Relaxed crystal structures

Ca2FeMoO6 (P21/c), relaxed in r2SCAN+U:
{"group": "P2_1/n", "cell": {"a": 5.401, "b": 5.52, "c": 7.727, "beta": 90.52}, "sites": [["Ca", "4e", 0.9899, 0.0506, 0.2535], ["Fe", "2b", 0.5, 0, 0], ["Mo", "2c", 0, 0.5, 0], ["O", "4e", 0.703, 0.2955, 0.0468], ["O", "4e", 0.6905, 0.2845, 0.4552], ["O", "4e", 0.0876, 0.4739, 0.25]]}

Li2Fe2MoO5 (P-1), relaxed in r2SCAN+U:
{"group": "P-1", "cell": {"a": 5.271, "b": 5.246, "c": 8.409, "alpha": 66.59, "beta": 113.87, "gamma": 99.09}, "sites": [["Mo", "1a", 0, 0, 0], ["Mo", "1b", 0, 0, 0.5], ["Fe", "2i", 0.4092, 0.2025, 0.8072], ["Fe", "2i", 0.7935, 0.4036, 0.5991], ["Li", "2i", 0.3986, 0.2118, 0.289], ["Li", "2i", 0.8002, 0.4089, 0.094], ["O", "2i", 0.0043, 0.0132, 0.248], ["O", "2i", 0.3728, 0.1987, 0.0378], ["O", "2i", 0.3801, 0.1856, 0.5587], ["O", "2i", 0.8112, 0.3802, 0.8499], ["O", "2i", 0.8033, 0.376, 0.3647]]}

Na2Fe2MoO5 (P-1), relaxed in r2SCAN+U:
{"group": "P-1", "cell": {"a": 5.512, "b": 5.524, "c": 8.605, "alpha": 66.4, "beta": 113.02, "gamma": 99.17}, "sites": [["Mo", "1a", 0, 0, 0], ["Mo", "1b", 0, 0, 0.5], ["Fe", "2i", 0.405, 0.1895, 0.8009], ["Fe", "2i", 0.8052, 0.404, 0.6016], ["Na", "2i", 0.3976, 0.2146, 0.2956], ["Na", "2i", 0.7885, 0.3976, 0.097], ["O", "2i", -0.0011, -0.006, 0.2514], ["O", "2i", 0.3593, 0.1784, 0.025], ["O", "2i", 0.3562, 0.1929, 0.5572], ["O", "2i", 0.806, 0.3525, 0.845], ["O", "2i", 0.824, 0.3605, 0.3832]]}

Na2Fe2MoO5 (P-1), relaxed in r2SCAN+U:
{"group": "P-1", "cell": {"a": 5.429, "b": 5.521, "c": 8.712, "alpha": 65.03, "beta": 113.63, "gamma": 98.64}, "sites": [["Mo", "1a", 0, 0, 0], ["Mo", "1b", 0, 0, 0.5], ["Fe", "2i", 0.3997, 0.2045, 0.7986], ["Fe", "2i", 0.7962, 0.403, 0.5988], ["Na", "2i", 0.397, 0.2028, 0.2996], ["Na", "2i", 0.7934, 0.408, 0.0948], ["O", "2i", 0.9756, 0.9808, 0.2496], ["O", "2i", 0.389, 0.1658, 0.0365], ["O", "2i", 0.3777, 0.1999, 0.5657], ["O", "2i", 0.7707, 0.3641, 0.8365], ["O", "2i", 0.8094, 0.4041, 0.3635]]}

K2Fe2MoO5 (C2), relaxed in r2SCAN+U:
{"group": "C2", "cell": {"a": 5.642, "b": 15.972, "c": 5.849, "beta": 108.39}, "sites": [["Mo", "2a", 0, 0.004, 0], ["Mo", "2b", 0.5, 0.2001, 0.5], ["K", "2b", 0.5, -0.0041, 0.5], ["Fe", "2a", 0, 0.2036, 0], ["Fe", "2a", 0.5, 0.1031, 0], ["K", "2b", 0, 0.1042, 0.5], ["Fe", "2a", 0.5, 0.2971, 0], ["K", "2b", 0, 0.3054, 0.5], ["Fe", "2a", 0, 0.4076, 0], ["K", "2b", 0.5, 0.4051, 0.5], ["O", "4c", 0.256, 0.1105, 0.2034], ["O", "4c", 0.7259, 0.0103, 0.1774], ["O", "4c", 0.6871, 0.2025, 0.2231], ["O", "4c", 0.2747, 0.2825, 0.226], ["O", "4c", 0.2255, 0.8975, 0.1554]]}

Na2Fe2MoO5 (C2/m), relaxed in r2SCAN+U:
{"group": "C2/m", "cell": {"a": 5.417, "b": 15.57, "c": 5.434, "beta": 110.54}, "sites": [["Mo", "4h", 0, 0.1003, 0.5], ["Na", "2d", 0.5, 0, 0.5], ["Na", "4h", 0, 0.2967, 0.5], ["Na", "2a", 0, 0, 0], ["Fe", "4g", 0, 0.1937, 0], ["Fe", "4g", 0, 0.4015, 0], ["O", "4i", 0.7486, 0, 0.2503], ["O", "8j", 0.221, 0.1099, 0.2452], ["O", "8j", 0.7558, 0.1947, 0.2169]]}

Mg2FeMoO6 (R3), relaxed in r2SCAN+U:
{"group": "R3", "cell": {"a": 5.17, "c": 13.798}, "sites": [["Mg", "3a", 0, 0, 0.356], ["Mg", "3a", 0, 0, 0.6488], ["Mo", "3a", 0, 0, 0.1501], ["Fe", "3a", 0, 0, 0.8703], ["O", "9b", 0.2814, -0.015, 0.2497], ["O", "9b", 0.3271, 0.3023, 0.0876]]}
